Relaxed point defects in AgNaInScO4 (P21/m)

Each is one defect in a periodic cell, named by the atoms that it adds and removes. Nearby atoms may have rearranged, and its site needn't be the most stable one. Unless it was free, the lattice is the bulk crystal's, which may come from another functional.

Cd in place of one In atom (Ag12CdIn11Na12O48Sc12, charge -1), relaxed in r2SCAN:
96
Lattice="5.5787 -9.6512 -0.0019 5.5787 9.6512 -0.0019 0.0569 0 11.7115" pbc="T T T"
Ag 4.199 -7.237 0.001
Ag 6.957 -5.63 0.014
Ag 4.198 -4.021 -0.002
Ag 6.966 -2.415 0.022
Ag 9.776 -0.806 -0.002
Ag 6.962 0.802 0.015
Ag 6.966 4.023 0.021
Ag 4.201 5.625 -0.001
Ag 6.958 7.235 0.014
O 4.3 -0.909 2.027
O 1.225 0.804 2.045
O 4.299 2.516 2.029
O 4.219 -7.231 2.076
O 6.935 -5.618 2.083
O 4.224 -4.025 2.075
O 6.959 -2.421 2.094
O 9.799 -0.813 2.073
O 6.961 0.803 2.085
O 6.959 4.028 2.094
O 4.225 5.63 2.076
O 6.937 7.227 2.084
Cd 3.264 0.803 3.101
Sc 6.082 -7.246 3.158
In 3.27 -5.631 3.161
Sc 6.057 -4.015 3.151
In 3.265 -2.404 3.158
In 8.85 -2.413 3.158
Sc 0.503 -0.796 3.158
Sc 6.05 -0.789 3.156
In 8.86 0.803 3.158
Sc 6.05 2.397 3.153
In 3.262 4.01 3.158
Sc 6.059 5.624 3.152
O 5.189 -8.848 4.306
O 5.172 -5.612 4.29
O 7.882 -4.015 4.318
O 5.188 -2.416 4.3
O 7.91 -0.809 4.323
O 5.305 0.804 4.318
O 7.911 2.415 4.322
O 5.189 4.024 4.298
O 7.883 5.622 4.32
O 5.174 7.218 4.29
O 2.25 -0.89 4.352
O 2.25 2.497 4.353
Na 4.225 -7.237 5.834
Na 4.212 -4.014 5.833
Na 4.207 -0.783 5.8
Na 9.812 -0.812 5.831
Na 1.443 0.803 5.831
Na 4.205 2.394 5.799
Na 4.212 5.619 5.833
Na 6.981 -5.611 5.862
Na 6.999 -2.405 5.858
Na 7.028 0.805 5.862
Na 6.993 4.007 5.857
Na 6.983 7.218 5.862
O 6.027 -7.238 7.44
O 3.329 -5.631 7.412
O 6.028 -4.021 7.441
O 3.329 -2.417 7.408
O 8.908 -2.415 7.411
O 6.034 -0.808 7.436
O 3.331 0.803 7.395
O 8.911 0.802 7.411
O 6.034 2.414 7.437
O 3.329 4.024 7.408
O 6.027 5.625 7.44
O 6.027 8.842 7.44
Sc 5.157 -8.849 8.564
Sc 5.154 -5.631 8.571
In 2.369 -4.023 8.565
In 7.946 -4.023 8.565
Sc 5.155 -2.411 8.563
In 2.371 -0.806 8.552
In 7.949 -0.806 8.565
Sc 5.156 0.802 8.556
In 2.37 2.412 8.551
In 7.949 2.411 8.565
Sc 5.154 4.016 8.565
Sc 5.155 7.236 8.572
O 4.273 -7.241 9.629
O 6.99 -5.634 9.641
O 4.273 -4.022 9.627
O 6.989 -2.414 9.646
O 4.272 -0.802 9.612
O 9.852 -0.805 9.626
O 1.415 0.803 9.628
O 6.986 0.803 9.641
O 4.27 2.407 9.613
O 6.988 4.019 9.645
O 4.272 5.626 9.627
O 6.991 7.239 9.641
Ag 4.278 -0.841 11.688
Ag 1.393 0.803 11.708
Ag 4.278 2.448 11.69

Cd in place of one In atom (Ag12CdIn11Na12O48Sc12, charge +1), loosely relaxed in r2SCAN:
96
Lattice="5.5787 -9.6512 -0.0019 5.5787 9.6512 -0.0019 0.0569 0 11.7115" pbc="T T T"
Ag 6.912 -5.542 0.016
Ag 6.944 -2.402 0.016
Ag 4.193 -0.792 0.014
Ag 6.936 0.819 0.005
Ag 6.94 3.967 -0.001
Ag 6.953 7.246 0.006
O 1.952 1.542 1.83
O 3.304 2.25 1.811
O 9.876 -0.845 2.047
O 4.274 -7.25 2.064
O 6.868 -5.487 2.105
O 4.217 -4.007 2.072
O 6.939 -2.383 2.09
O 4.242 -0.829 2.095
O 6.954 0.831 2.083
O 6.943 3.944 2.074
O 4.199 5.565 2.066
O 6.913 7.218 2.083
In 3.303 -5.628 3.115
In 3.257 -2.419 3.145
In 8.828 -2.432 3.117
Sc 6.052 -0.788 3.128
In 8.914 0.771 3.095
Sc 6.064 5.548 3.078
Sc 6.096 -7.116 3.205
Sc 6.036 -3.952 3.178
In 3.174 4.043 3.199
Sc 6.239 2.362 3.303
Sc 6.024 8.671 3.289
Cd 3.331 0.715 3.547
O 5.308 -8.86 4.15
O 5.128 3.914 4.172
O 5.177 -5.601 4.302
O 7.873 -3.978 4.336
O 5.168 -2.371 4.306
O 7.958 -0.792 4.271
O 7.974 2.403 4.331
O 7.855 5.573 4.267
O 5.165 7.161 4.289
O 2.196 -0.963 4.395
O 5.375 0.833 4.366
O 2.242 2.518 4.42
Na 4.225 -7.222 5.859
Na 6.98 -5.579 5.92
Na 4.218 -4.024 5.87
Na 7.004 -2.401 5.89
Na 4.256 -0.87 5.9
Na 9.766 -0.837 5.876
Na 1.398 0.799 5.888
Na 7.068 0.757 5.923
Na 4.227 2.427 5.87
Na 7.035 4.031 5.907
Na 4.192 5.635 5.852
Na 7.004 7.154 5.919
O 6.016 -7.237 7.413
O 3.331 -5.634 7.413
O 3.341 -2.435 7.417
O 8.907 -2.418 7.414
O 6.041 -0.825 7.446
O 3.338 0.783 7.367
O 8.913 0.79 7.394
O 6.053 2.41 7.41
O 3.333 4.03 7.383
O 6.037 5.619 7.425
O 6.022 8.826 7.412
O 6.028 -4.02 7.455
In 2.378 -0.827 8.538
Sc 5.167 0.789 8.544
Sc 10.726 0.792 8.539
In 2.366 2.41 8.497
Sc 5.166 4.02 8.541
Sc 5.16 -5.637 8.579
In 2.376 -4.03 8.586
In 7.952 -4.03 8.571
Sc 5.159 -2.422 8.6
In 7.952 -0.813 8.584
In 7.952 2.402 8.562
Sc 5.161 7.232 8.569
O 4.285 2.408 9.543
O 4.276 -7.255 9.62
O 7.003 -5.655 9.64
O 4.276 -4.034 9.641
O 4.27 -0.794 9.636
O 9.861 -0.808 9.62
O 1.406 0.784 9.563
O 6.987 0.801 9.642
O 6.985 4.01 9.641
O 4.282 5.616 9.62
O 6.992 7.235 9.644
O 6.997 -2.423 9.657
Ag 1.51 0.964 11.6
Ag 4.08 2.407 11.573
Ag 4.289 -7.247 11.691
Ag 4.255 -4.004 11.708
Ag 9.896 -0.814 11.684
Ag 4.244 5.586 11.69
